Relaxed structures: F-43m GaSb(110) on Fm-3m GeTe(110)

1 cell of GaSb(110) on 1 of GeTe(110), with [1-10] along [1-10]; the film is strained by −2.7% and −2.7% in the plane and +1.8% along its normal. The learned potential PET-MAD placed the film on the substrate, for up to three pairs of terminations. DFT then relaxed up to 6 Å on each side of the interface, with the rest of the substrate held and the rest of the film rigid, and the same atoms of each slab alone.

The interface (11 Ga, 11 Ge, 11 Sb and 11 Te atoms), relaxed in r2SCAN+rVV10:
44
Lattice="4.2036 0 0 0 5.9447 0 0 0 60.48" pbc="T T F"
Te 0.003 2.885 7.413
Ge 0.003 0.172 7.707
Ge 2.106 3.04 9.301
Te 2.105 5.878 9.543
Te 0 2.919 11.744
Ge 0.002 0.193 11.827
Te 2.102 0 13.78
Ge 2.102 2.972 13.78
Ge 0 0 15.881
Te 0 2.972 15.881
Te 2.102 0 17.983
Ge 2.102 2.972 17.983
Ge 0 0 20.085
Te 0 2.972 20.085
Te 2.102 0 22.187
Ge 2.102 2.972 22.187
Ge 0.072 5.798 24.224
Te 4.191 3.015 24.269
Te 2.103 0.046 26.392
Ge 2.113 2.853 26.458
Ge 0.099 5.829 28.39
Te 4.193 3.089 28.469
Sb 2.029 0.371 30.638
Ga 4.136 1.952 30.961
Sb 4.087 3.54 33.033
Ga 1.985 5.071 32.951
Sb 1.992 0.541 35.179
Ga 4.095 2.068 35.204
Sb 4.091 3.522 37.388
Ga 1.99 5.051 37.388
Sb 1.99 0.549 39.587
Ga 4.092 2.079 39.587
Sb 4.091 3.522 41.785
Ga 1.99 5.051 41.786
Sb 1.99 0.549 43.984
Ga 4.092 2.079 43.984
Sb 4.091 3.522 46.183
Ga 1.99 5.051 46.183
Sb 1.991 0.526 48.404
Ga 4.093 2.062 48.356
Sb 4.09 3.532 50.527
Ga 1.99 5.087 50.688
Ga 4.086 1.609 52.273
Sb 1.984 0.318 53.081

The strained slab of F-43m GaSb(110) alone (11 Ga and 11 Sb atoms), relaxed in r2SCAN+rVV10:
22
Lattice="4.2036 0 0 0 5.9447 0 0 0 35.84" pbc="T T F"
Sb 1.981 0.308 6.608
Ga 4.083 1.607 7.412
Ga 1.983 5.085 9.011
Sb 4.085 3.53 9.166
Sb 1.984 0.523 11.288
Ga 4.085 2.06 11.351
Sb 4.085 3.521 13.521
Ga 1.984 5.05 13.521
Sb 1.984 0.548 15.72
Ga 4.086 2.078 15.72
Sb 4.085 3.521 17.918
Ga 1.984 5.05 17.919
Sb 1.984 0.548 20.117
Ga 4.086 2.078 20.117
Sb 4.085 3.521 22.316
Ga 1.984 5.05 22.316
Sb 1.985 0.525 24.537
Ga 4.087 2.062 24.489
Sb 4.083 3.532 26.66
Ga 1.984 5.086 26.821
Ga 4.08 1.608 28.406
Sb 1.978 0.317 29.214
